Relaxed crystal structures

TbB2C (Pbam), relaxed in PBE:
{"group": "Pbam", "cell": {"a": 6.849, "b": 6.747, "c": 3.773}, "sites": [["Tb", "4g", 0.3074, 0.8126, 0], ["B", "4h", 0.0948, 0.5968, 0.5], ["C", "4h", 0.1773, 0.0417, 0.5], ["B", "4h", 0.9669, 0.152, 0.5]]}

TbOsB2 (Pnma), relaxed in PBE:
{"group": "Pnma", "cell": {"a": 5.919, "b": 5.331, "c": 6.399}, "sites": [["Tb", "4c", 0.0098, 0.25, 0.6639], ["Os", "4c", 0.1771, 0.25, 0.1804], ["B", "8d", 0.3644, 0.0826, 0.4597]]}

Tb3Hf2B10 (P6/mmm), relaxed in PBE:
{"group": "P6/mmm", "cell": {"a": 3.221, "c": 18.796}, "sites": [["Tb", "1a", 0, 0, 0], ["Hf", "2e", 0, 0, 0.1972], ["Tb", "2e", 0, 0, 0.3954], ["B", "4h", "1/3", "2/3", 0.1065], ["B", "4h", "1/3", "2/3", 0.2882], ["B", "2d", "1/3", "2/3", 0.5]]}

Tb3W2B10 (P6/mmm), relaxed in PBE:
{"group": "P6/mmm", "cell": {"a": 3.16, "c": 18.257}, "sites": [["Tb", "1a", 0, 0, 0], ["W", "2e", 0, 0, 0.1953], ["Tb", "2e", 0, 0, 0.3907], ["B", "4h", "1/3", "2/3", 0.1083], ["B", "4h", "1/3", "2/3", 0.2835], ["B", "2d", "1/3", "2/3", 0.5]]}

Tb3Ta2B10 (C2/m), no spin, relaxed in PBE:
{"group": "C2/m", "cell": {"a": 7.964, "b": 5.553, "c": 7.362, "beta": 96.01}, "sites": [["Tb", "2a", 0, 0, 0], ["Ta", "4i", 0.5991, 0, 0.1941], ["Tb", "4i", 0.1995, 0, 0.401], ["B", "8j", 0.8024, 0.3359, 0.098], ["B", "8j", 0.3991, 0.33, 0.2964], ["B", "4h", 0, 0.3379, 0.5]]}

Tb3Nb2B10 (P6/mmm), no spin, relaxed in PBE:
{"group": "P6/mmm", "cell": {"a": 3.179, "c": 18.558}, "sites": [["Tb", "1a", 0, 0, 0], ["Nb", "2e", 0, 0, 0.1963], ["Tb", "2e", 0, 0, 0.3924], ["B", "4h", "1/3", "2/3", 0.1074], ["B", "4h", "1/3", "2/3", 0.2854], ["B", "2d", "1/3", "2/3", 0.5]]}
